Relaxed structures: P63/m Nb3Se4(10-10) on P-31m CaSb2O6(10-11)

2 cells of Nb3Se4(10-10) on 2 of CaSb2O6(10-11), with [0001] along [11-2-3]; the film is strained by +4.5% and −2.8% in the plane and −0.7% along its normal. The learned potential PET-MAD placed the film on the substrate, for up to three pairs of terminations. DFT then relaxed up to 6 Å on each side of the interface, with the rest of the substrate held and the rest of the film rigid, and the same atoms of each slab alone.

The interface (12 Ca, 24 Nb, 72 O, 24 Sb and 32 Se atoms), relaxed in r2SCAN+rVV10:
164
Lattice="-2.6265 6.7519 0 -7.8793 -6.7519 0 0 0 50.4" pbc="T T F"
O -6.807 1.977 6.797
O -1.555 1.977 6.797
O -5.898 -0.789 6.936
O -3.272 5.963 6.936
Sb -7.949 -5.869 7.524
Sb -5.322 0.883 7.524
O -6.933 -4.105 7.553
O -4.306 2.647 7.553
Ca -7.725 -1.828 7.928
Ca -2.472 -1.828 7.928
O -8.783 0.292 8.163
O -3.53 0.292 8.163
Sb -7.874 2.077 8.439
Sb -2.621 2.077 8.439
O -4.552 -2.842 8.864
O -1.926 3.91 8.864
O -6.256 1.152 9.228
O -1.004 1.152 9.228
O -6.913 -1.734 10.111
O -4.286 5.018 10.111
O -5.984 -4.457 10.294
O -3.357 2.295 10.294
Sb -5.248 -2.652 10.722
Sb -2.622 4.1 10.722
O -9.544 -0.921 11.009
O -4.291 -0.921 11.009
Ca -7.872 -5.5 11.328
Ca -5.246 1.252 11.328
O -8.847 -3.347 11.589
O -6.22 3.405 11.589
Sb -7.879 -1.621 11.855
Sb -2.626 -1.621 11.855
O -7.185 0.207 12.24
O -1.933 0.207 12.24
O -6.219 -2.534 12.474
O -3.593 4.218 12.474
O -6.913 -5.418 13.477
O -4.287 1.334 13.477
O -8.573 -1.406 13.711
O -3.32 -1.406 13.711
Sb -7.879 0.422 14.096
Sb -2.627 0.422 14.096
O -6.913 2.144 14.365
O -1.66 2.144 14.365
Ca -5.253 -2.443 14.656
Ca -2.626 4.309 14.656
O -6.219 -0.278 14.948
O -0.966 -0.278 14.948
Sb -7.879 -5.308 15.217
Sb -5.253 1.444 15.217
O -7.185 -3.48 15.602
O -4.559 3.272 15.602
O -8.846 0.531 15.836
O -3.593 0.531 15.836
O -9.54 -2.353 16.839
O -4.287 -2.353 16.839
O -5.947 1.659 17.073
O -0.694 1.659 17.073
Sb -7.879 -3.265 17.458
Sb -5.253 3.487 17.458
O -6.913 -1.543 17.727
O -4.287 5.209 17.727
Ca -7.879 0.622 18.018
Ca -2.626 0.622 18.018
O -6.219 -3.965 18.309
O -3.593 2.787 18.309
Sb -5.253 -2.243 18.578
Sb -2.626 4.509 18.578
O -9.812 -0.415 18.964
O -4.559 -0.415 18.964
O -8.846 -3.156 19.197
O -6.219 3.596 19.197
O -6.913 0.712 20.2
O -1.66 0.712 20.2
O -5.947 -2.028 20.434
O -3.32 4.724 20.434
Sb -5.261 -0.201 20.814
Sb -2.619 6.548 20.812
O -6.919 -5.228 21.105
O -4.295 1.518 21.07
Ca -5.258 3.682 21.385
Ca -7.861 -3.056 21.462
O -8.837 -0.899 21.663
O -3.607 -0.908 21.664
Sb -2.632 0.817 21.905
Sb -7.884 0.828 21.959
O -1.928 2.633 22.306
O -7.232 2.674 22.373
O -0.984 -0.118 22.523
O -6.217 -0.091 22.564
O -4.295 3.76 23.523
O -3.296 0.988 23.746
O -8.579 0.995 23.817
O -6.898 -2.975 23.856
Sb -2.647 2.826 24.159
Sb -5.221 -3.952 24.273
O -9.584 -2.192 24.451
O -4.345 -2.211 24.695
Ca -0.222 -0.116 24.67
Ca -5.149 0.016 24.701
O -1 2.085 25.012
O -6.124 2.163 25.012
Sb -5.155 3.929 25.333
Sb -8.034 -2.92 25.523
O -1.94 -1.101 25.744
O -3.6 2.826 25.866
O -6.013 -4.166 26.096
O -6.891 -0.512 26.107
Nb -5.394 -4.237 27.931
Nb -6.703 -0.769 27.881
Se -5.67 3.437 28.162
Se -4.368 0.035 28.285
Se -7.197 -2.977 29.233
Se -8.554 0.397 29.238
Nb -4.733 -2.158 29.72
Nb -6.106 1.352 29.702
Se -2.582 -1.299 31.2
Se -3.909 2.103 31.199
Se -4.729 -3.992 31.636
Se -6.051 -0.613 31.599
Se -8.281 -5.331 31.672
Se -9.582 -1.956 31.674
Nb -7.221 -3.004 32.022
Nb -8.547 0.387 32.029
Nb -2.694 0.615 32.97
Nb -3.994 3.992 32.987
Nb -4.158 -1.865 33.191
Nb -5.471 1.511 33.191
Nb -7.488 -5 34.124
Nb -8.801 -1.624 34.124
Se -6.445 -2.659 34.479
Se -0.821 -0.618 34.531
Se -7.758 0.717 34.479
Se -2.134 2.758 34.531
Se -4.256 0.032 34.966
Se -5.57 3.408 34.966
Nb -2.088 0.83 36.478
Nb -3.402 4.206 36.478
Se -7.595 -4.993 36.915
Se -8.908 -1.617 36.915
Se -2.575 -1.299 37.89
Se -3.888 2.077 37.89
Nb -1.514 3.006 38.33
Nb -2.828 6.382 38.33
Se -7.283 -2.991 39.945
Se -8.596 0.384 39.945
Se -5.128 -0.301 40.18
Se -6.441 3.075 40.18
Se -1.533 1.058 40.274
Se -2.846 4.434 40.274
Nb -2.745 -1.324 40.598
Nb -4.058 2.052 40.598
Nb -6.063 -4.466 41.715
Nb -7.376 -1.09 41.715
Nb -8.893 -3.574 41.877
Nb -10.206 -0.198 41.877
Nb -4.413 0.003 42.57
Nb -5.726 3.379 42.57
Se -2.089 -1.047 43.135
Se -3.402 2.329 43.135
Se -5.46 -2.328 43.315
Se -6.773 1.048 43.315
Se -7.681 -5.046 43.62
Se -8.994 -1.67 43.62

The strained slab of P63/m Nb3Se4(10-10) alone (24 Nb and 32 Se atoms), relaxed in r2SCAN+rVV10:
56
Lattice="-2.6265 6.7519 0 -7.8793 -6.7519 0 0 0 28.8" pbc="T T F"
Nb -5.262 -4.288 6.549
Nb -6.576 -0.91 6.549
Se -4.271 -0.027 6.73
Se -5.584 3.349 6.73
Se -7.203 -3.093 7.777
Se -8.516 0.283 7.779
Nb -4.757 -2.158 8.207
Nb -6.07 1.217 8.207
Se -2.607 -1.376 9.783
Se -3.921 2 9.783
Se -6.064 -0.711 10.199
Se -7.377 2.665 10.199
Se -8.287 -5.426 10.253
Se -9.601 -2.05 10.253
Nb -7.255 -3.092 10.62
Nb -8.568 0.284 10.62
Nb -2.711 0.523 11.563
Nb -4.025 3.9 11.563
Nb -4.183 -1.956 11.776
Nb -5.496 1.42 11.776
Nb -7.513 -5.09 12.709
Nb -8.826 -1.715 12.709
Se -6.47 -2.75 13.064
Se -0.846 -0.709 13.116
Se -7.783 0.626 13.064
Se -2.159 2.667 13.116
Se -4.281 -0.058 13.552
Se -5.594 3.318 13.552
Nb -2.113 0.74 15.063
Nb -3.426 4.115 15.063
Se -7.62 -5.084 15.501
Se -8.933 -1.708 15.501
Se -2.6 -1.39 16.476
Se -3.913 1.986 16.476
Nb -1.539 2.915 16.916
Nb -2.853 6.291 16.916
Se -7.308 -3.082 18.53
Se -8.621 0.294 18.53
Se -5.153 -0.391 18.766
Se -6.466 2.985 18.766
Se -1.557 0.967 18.859
Se -2.871 4.343 18.859
Nb -2.77 -1.415 19.183
Nb -4.083 1.961 19.183
Nb -6.088 -4.557 20.3
Nb -7.401 -1.181 20.3
Nb -8.918 -3.665 20.462
Nb -10.231 -0.289 20.462
Nb -4.437 -0.087 21.156
Nb -5.751 3.289 21.156
Se -2.114 -1.138 21.721
Se -3.427 2.238 21.721
Se -5.485 -2.418 21.9
Se -6.798 0.958 21.9
Se -7.705 -5.137 22.206
Se -9.019 -1.761 22.206

The interface (12 Ca, 24 Nb, 72 O, 24 Sb and 32 Se atoms), relaxed in r2SCAN+rVV10:
164
Lattice="-2.6265 6.7519 0 -7.8793 -6.7519 0 0 0 50.4" pbc="T T F"
O -6.807 1.977 6.983
O -1.555 1.977 6.983
O -5.898 -0.789 7.122
O -3.272 5.963 7.122
Sb -7.949 -5.869 7.71
O -6.933 -4.105 7.739
Sb -5.322 0.883 7.71
O -4.306 2.647 7.739
Ca -7.725 -1.828 8.114
Ca -2.472 -1.828 8.114
O -8.783 0.292 8.349
O -3.53 0.292 8.349
Sb -7.874 2.077 8.624
Sb -2.621 2.077 8.624
O -4.552 -2.842 9.05
O -1.926 3.91 9.05
O -6.256 1.152 9.414
O -1.004 1.152 9.414
O -6.913 -1.734 10.297
O -4.286 5.018 10.297
O -5.984 -4.457 10.48
O -3.357 2.295 10.48
Sb -5.248 -2.652 10.908
Sb -2.622 4.1 10.908
O -9.544 -0.921 11.195
O -4.291 -0.921 11.195
Ca -7.872 -5.5 11.514
Ca -5.246 1.252 11.514
O -8.847 -3.347 11.775
O -6.22 3.405 11.775
Sb -7.879 -1.621 12.041
Sb -2.626 -1.621 12.041
O -7.185 0.207 12.426
O -1.933 0.207 12.426
O -6.219 -2.534 12.66
O -3.593 4.218 12.66
O -6.913 -5.418 13.663
O -4.287 1.334 13.663
O -8.573 -1.406 13.897
O -3.32 -1.406 13.897
Sb -7.879 0.422 14.282
Sb -2.627 0.422 14.282
O -6.913 2.144 14.551
O -1.66 2.144 14.551
Ca -5.253 -2.443 14.842
Ca -2.626 4.309 14.842
O -6.219 -0.278 15.133
O -0.966 -0.278 15.133
Sb -7.879 -5.308 15.403
Sb -5.253 1.444 15.403
O -7.185 -3.48 15.788
O -4.559 3.272 15.788
O -8.846 0.531 16.022
O -3.593 0.531 16.022
O -9.54 -2.353 17.025
O -4.287 -2.353 17.025
O -5.947 1.659 17.258
O -0.694 1.659 17.258
Sb -7.879 -3.265 17.644
Sb -5.253 3.487 17.644
O -6.913 -1.543 17.913
O -4.287 5.209 17.913
Ca -7.879 0.622 18.204
Ca -2.626 0.622 18.204
O -6.219 -3.965 18.495
O -3.593 2.787 18.495
Sb -5.253 -2.243 18.764
Sb -2.626 4.509 18.764
O -9.812 -0.415 19.149
O -4.559 -0.415 19.149
O -8.846 -3.156 19.383
O -6.219 3.596 19.383
O -6.913 0.712 20.386
O -1.66 0.712 20.386
O -5.947 -2.028 20.62
O -3.32 4.724 20.62
Sb -5.26 -0.202 21
Sb -2.62 6.552 21.004
O -4.284 1.505 21.232
O -6.916 -5.218 21.299
Ca -5.279 3.656 21.516
Ca -7.863 -3.05 21.609
O -3.609 -0.927 21.839
O -8.835 -0.88 21.871
Sb -2.636 0.79 22.097
Sb -7.881 0.855 22.154
O -1.908 2.619 22.464
O -7.237 2.683 22.599
O -0.969 -0.1 22.723
O -6.217 -0.069 22.758
O -4.283 3.754 23.574
O -6.921 -2.926 23.92
O -3.375 1.019 23.902
O -8.555 1.008 24.039
Sb -2.628 2.837 24.288
Sb -5.294 -3.91 24.501
O -9.58 -2.172 24.676
O -4.403 -2.15 24.81
Ca -5.309 0.023 24.931
Ca -0.091 -0.031 24.888
O -0.98 2.151 25.162
O -6.197 2.249 25.265
Sb -5.166 4.036 25.317
Sb -7.963 -2.853 25.617
O -1.991 -0.963 25.61
O -3.662 2.889 25.916
O -6.337 -3.947 26.25
O -7.386 -1.135 26.316
Se -2.982 0.82 27.932
Se -9.96 0.181 27.951
Se -4.458 4.223 28.125
Se -8.739 -3.22 28.185
Se -6.483 1.481 28.219
Se -5.099 -1.844 28.285
Nb -7.475 -0.895 28.535
Nb -6.18 -4.172 28.558
Nb -1.207 1.239 29.713
Nb -4.278 2.189 29.704
Nb -2.69 5.072 29.724
Nb -2.945 -0.972 29.772
Nb -5.959 -2.214 30.707
Nb -7.188 1.194 30.704
Se -6.923 -4.562 31.023
Se -8.276 -1.113 31.019
Se -4.796 0.161 31.222
Se -6.061 3.557 31.174
Se -2.508 2.931 31.381
Se -1.231 -0.446 31.638
Nb -3.452 -1.257 33.066
Nb -4.765 2.119 33.066
Se -5.825 -2.186 33.504
Se -7.138 1.19 33.504
Se -2.965 0.872 34.479
Se -4.278 4.248 34.479
Nb -4.026 -3.433 34.919
Nb -5.339 -0.057 34.919
Se -6.2 -4.228 36.428
Se -7.513 -0.852 36.428
Se -4.076 -1.505 36.861
Se -0.509 -0.172 36.92
Se -5.39 1.871 36.861
Se -1.823 3.204 36.92
Nb -2.867 0.863 37.271
Nb -4.18 4.239 37.271
Nb -7.412 -2.751 38.202
Nb -8.726 0.625 38.202
Nb -4.658 -3.658 38.427
Nb -5.971 -0.282 38.427
Nb -1.332 -0.514 39.349
Nb -2.646 2.862 39.349
Se -3.685 0.523 39.702
Se -4.999 3.899 39.702
Se -8.003 -4.89 39.764
Se -9.316 -1.514 39.764
Se -5.867 -2.182 40.203
Se -7.18 1.194 40.203
Nb -8.032 -2.969 41.726
Nb -9.345 0.407 41.726
Se -1.286 -0.526 42.169
Se -2.599 2.85 42.169
Se -6.225 -4.21 43.205
Se -7.539 -0.834 43.205
Nb -8.522 -5.093 43.383
Nb -9.835 -1.717 43.383

The strained slab of P63/m Nb3Se4(10-10) alone (24 Nb and 32 Se atoms), relaxed in r2SCAN+rVV10:
56
Lattice="-2.6265 6.7519 0 -7.8793 -6.7519 0 0 0 28.8" pbc="T T F"
Se -3.065 0.84 6.685
Se -4.378 4.216 6.685
Se -8.735 -3.205 6.922
Se -10.049 0.171 6.922
Se -5.364 -1.923 7.08
Se -6.677 1.453 7.08
Nb -6.378 -4.25 7.625
Nb -7.692 -0.874 7.625
Nb -3.026 -1.077 8.412
Nb -4.339 2.299 8.412
Nb -1.419 1.423 8.549
Nb -2.732 4.799 8.549
Nb -6.032 -2.206 9.616
Nb -7.345 1.17 9.616
Se -7.09 -4.551 10.042
Se -8.403 -1.175 10.042
Se -4.831 0.178 9.96
Se -6.144 3.554 9.96
Se -1.361 -0.493 10.297
Se -2.675 2.883 10.297
Nb -3.498 -1.252 11.887
Nb -4.811 2.124 11.887
Se -5.871 -2.18 12.325
Se -7.184 1.196 12.325
Se -3.011 0.878 13.3
Se -4.325 4.254 13.3
Nb -4.072 -3.428 13.74
Nb -5.385 -0.052 13.74
Se -6.246 -4.222 15.249
Se -7.56 -0.846 15.249
Se -4.123 -1.499 15.681
Se -0.556 -0.166 15.741
Se -5.436 1.877 15.681
Se -1.869 3.21 15.741
Nb -2.913 0.869 16.092
Nb -4.226 4.245 16.092
Nb -7.459 -2.745 17.023
Nb -8.772 0.631 17.023
Nb -4.704 -3.652 17.248
Nb -6.017 -0.276 17.248
Nb -1.379 -0.508 18.17
Nb -2.692 2.868 18.17
Se -3.732 0.529 18.523
Se -5.045 3.905 18.523
Se -8.049 -4.884 18.585
Se -9.363 -1.508 18.585
Se -5.913 -2.176 19.024
Se -7.227 1.2 19.024
Nb -8.078 -2.963 20.547
Nb -9.392 0.413 20.547
Se -1.332 -0.52 20.99
Se -2.646 2.856 20.99
Se -6.272 -4.205 22.026
Se -7.585 -0.829 22.026
Nb -0.689 1.664 22.204
Nb -2.002 5.04 22.204
